Relaxed crystal structures

Ti3Ir (Pm-3n), relaxed in PBEsol:
{"group": "Pm-3n", "cell": {"a": 4.955}, "sites": [["Ir", "2a", 0, 0, 0], ["Ti", "6c", 0.25, 0, 0.5]]}

Ti5Sn (Cmmm), relaxed in r2SCAN:
{"group": "Cmmm", "cell": {"a": 4.52, "b": 10.563, "c": 4.544}, "sites": [["Sn", "2a", 0, 0, 0], ["Ti", "2c", 0.5, 0, 0.5], ["Ti", "4i", 0, 0.3281, 0], ["Ti", "4j", 0, 0.1724, 0.5]]}

TiNi (P31m), relaxed in r2SCAN:
{"group": "P31m", "cell": {"a": 7.215, "c": 5.319}, "sites": [["Ti", "1a", 0, 0, 0.06], ["Ti", "2b", "1/3", "2/3", 0.9473], ["Ti", "3c", 0.3225, 0, 0.3482], ["Ti", "3c", 0.661, 0, 0.6418], ["Ni", "1a", 0, 0, 0.6037], ["Ni", "2b", "1/3", "2/3", 0.4049], ["Ni", "3c", 0.3094, 0, 0.8703], ["Ni", "3c", 0.64, 0, 0.1324]]}

TiPd (P21/m), relaxed in PBEsol:
{"group": "P2_1/m", "cell": {"a": 2.757, "b": 4.521, "c": 4.851, "beta": 92.93}, "sites": [["Ti", "2e", 0.4543, 0.25, 0.1978], ["Pd", "2e", 0.0103, 0.25, 0.6835]]}
